Relaxed structures: Pm-3n Nb3Sn(111) on Fm-3m Ca(111)

1 cell of Nb3Sn(111) on 4 of Ca(111), with [1-10] along [10-1]; the film is strained by +5.0% and +5.0% in the plane and −4.8% along its normal. The learned potential PET-MAD placed the film on the substrate, for up to three pairs of terminations. DFT then relaxed up to 6 Å on each side of the interface, with the rest of the substrate held and the rest of the film rigid, and the same atoms of each slab alone.

The interface (16 Ca, 24 Nb and 8 Sn atoms), relaxed in r2SCAN+rVV10:
48
Lattice="7.8559 0 0 -3.928 6.8034 0 0 0 35.84" pbc="T T F"
Ca -0.001 0.012 7.037
Ca 3.927 0.012 7.037
Ca -1.965 3.413 7.037
Ca 1.963 3.413 7.037
Ca 1.966 1.136 10.179
Ca 5.894 1.136 10.179
Ca 0.002 4.538 10.179
Ca 3.93 4.538 10.179
Ca 0.088 2.298 13.312
Ca -1.972 5.564 13.306
Ca 1.884 5.716 13.306
Ca 3.926 2.259 13.544
Ca 3.921 6.778 16.247
Ca -1.599 3.092 16.709
Ca 2.015 3.843 16.707
Ca -0.438 6.606 16.706
Sn 3.919 2.248 18.392
Nb 0.802 1.533 19.032
Nb -2.991 5.3 19.036
Nb 2.165 6.709 19.034
Sn -0.008 4.513 19.474
Nb 2.781 0.503 20.366
Nb 5.994 2.131 20.369
Nb 2.978 4.104 20.37
Sn 3.919 6.782 21.303
Nb 1.018 2.782 21.743
Nb -2.021 4.488 21.744
Nb 0.977 6.269 21.742
Sn 3.919 2.244 22.542
Nb -1.031 1.79 23.271
Nb 2.862 4.989 23.27
Nb -1.855 6.759 23.269
Sn -0.005 4.512 23.978
Nb 4.972 0.434 24.673
Nb 1.829 2.241 24.673
Nb 4.962 4.063 24.672
Sn 3.923 6.781 25.456
Nb -0.982 2.759 26.266
Nb 2.003 4.539 26.264
Nb -1.035 6.236 26.264
Sn 3.925 2.244 26.558
Nb 5.764 0.15 27.633
Nb 1.19 1.697 27.638
Nb 4.814 4.888 27.636
Sn 0 4.513 28.532
Nb 3.236 0.644 28.818
Nb 5.652 2.456 28.82
Nb 2.878 3.635 28.818

The strained slab of Pm-3n Nb3Sn(111) alone (24 Nb and 8 Sn atoms), relaxed in r2SCAN+rVV10:
32
Lattice="7.8559 0 0 -3.928 6.8034 0 0 0 24" pbc="T T F"
Sn 3.925 2.246 6.818
Nb 0.734 1.599 7.564
Nb -2.91 5.306 7.562
Nb 2.132 6.612 7.561
Sn -0.012 4.509 8.058
Nb 2.757 0.52 8.829
Nb 5.985 2.099 8.835
Nb 2.998 4.098 8.836
Sn 3.916 6.775 9.78
Nb 1.022 2.738 10.234
Nb -2.065 4.494 10.236
Nb 0.999 6.291 10.234
Sn 3.915 2.238 11.024
Nb 6.814 1.785 11.755
Nb 2.86 4.977 11.753
Nb -1.851 6.758 11.752
Sn -0.009 4.508 12.456
Nb 4.968 0.429 13.151
Nb 1.825 2.237 13.152
Nb 4.958 4.059 13.15
Sn 3.919 6.776 13.935
Nb -0.986 2.755 14.745
Nb 2 4.535 14.742
Nb -1.039 6.231 14.742
Sn 3.921 2.24 15.036
Nb 5.76 0.146 16.111
Nb 1.186 1.693 16.116
Nb 4.81 4.884 16.114
Sn -0.003 4.508 17.011
Nb 3.233 0.639 17.297
Nb 5.648 2.451 17.299
Nb 2.874 3.63 17.296

The interface (16 Ca, 24 Nb and 8 Sn atoms), relaxed in r2SCAN+rVV10:
48
Lattice="7.8559 0 0 -3.928 6.8034 0 0 0 35.84" pbc="T T F"
Ca -0.001 0.012 6.699
Ca 3.927 0.012 6.699
Ca -1.965 3.413 6.699
Ca 1.963 3.413 6.699
Ca 1.966 1.136 9.841
Ca 5.894 1.136 9.841
Ca 0.002 4.538 9.841
Ca 3.93 4.538 9.841
Ca -0.082 2.329 12.967
Ca 1.946 5.559 12.96
Ca -1.866 5.704 12.964
Ca 3.924 2.265 13.18
Ca 3.925 6.783 15.722
Ca 1.686 3.06 16.491
Ca -2.11 3.777 16.488
Ca 0.407 6.711 16.485
Nb 1.691 0.186 18.501
Nb 6.828 1.341 18.495
Nb 3.249 5.211 18.501
Sn 3.925 2.246 18.943
Nb 0.822 2.654 19.762
Nb -2.036 4.719 19.757
Nb 1.18 6.165 19.759
Sn 3.92 6.781 20.775
Nb 2.944 0.465 21.146
Nb 5.953 2.292 21.146
Nb 2.861 3.985 21.141
Sn -0.009 4.515 21.938
Nb 1.05 1.796 22.663
Nb 4.965 4.96 22.664
Nb 1.816 6.79 22.661
Sn 3.92 2.25 23.358
Nb -1.024 2.76 24.087
Nb 2.019 4.518 24.085
Nb -1.021 6.271 24.085
Sn 3.922 6.785 24.83
Nb 4.952 0.498 25.636
Nb 1.888 2.233 25.635
Nb 4.926 4.018 25.634
Sn -0.005 4.519 26.086
Nb -0.933 1.813 27.047
Nb 2.796 5.07 27.041
Nb -1.891 6.67 27.047
Sn 3.922 2.253 27.809
Nb 1.015 2.924 28.246
Nb -1.892 4.426 28.246
Nb 0.858 6.204 28.248
Sn 3.913 6.785 29.132

The strained slab of Pm-3n Nb3Sn(111) alone (24 Nb and 8 Sn atoms), relaxed in r2SCAN+rVV10:
32
Lattice="7.8559 0 0 -3.928 6.8034 0 0 0 24" pbc="T T F"
Nb 1.664 0.227 6.676
Nb 6.795 1.29 6.675
Nb 3.31 5.201 6.674
Sn 3.921 2.238 7.099
Nb 0.843 2.599 7.969
Nb -2.086 4.721 7.971
Nb 1.217 6.196 7.968
Sn 3.921 6.774 8.953
Nb 2.913 0.454 9.299
Nb 5.971 2.255 9.301
Nb 2.879 4.003 9.299
Sn -0.007 4.505 10.095
Nb 1.053 1.797 10.837
Nb 4.972 4.943 10.835
Nb 1.807 6.776 10.834
Sn 3.92 2.236 11.527
Nb -1.024 2.747 12.256
Nb 2.018 4.505 12.254
Nb -1.021 6.258 12.255
Sn 3.922 6.772 13
Nb 4.951 0.485 13.806
Nb 1.888 2.219 13.804
Nb 4.926 4.005 13.803
Sn -0.006 4.505 14.255
Nb -0.933 1.8 15.216
Nb 2.796 5.056 15.21
Nb -1.891 6.657 15.216
Sn 3.922 2.24 15.978
Nb 1.015 2.911 16.415
Nb -1.892 4.413 16.415
Nb 0.858 6.191 16.418
Sn 3.913 6.772 17.302
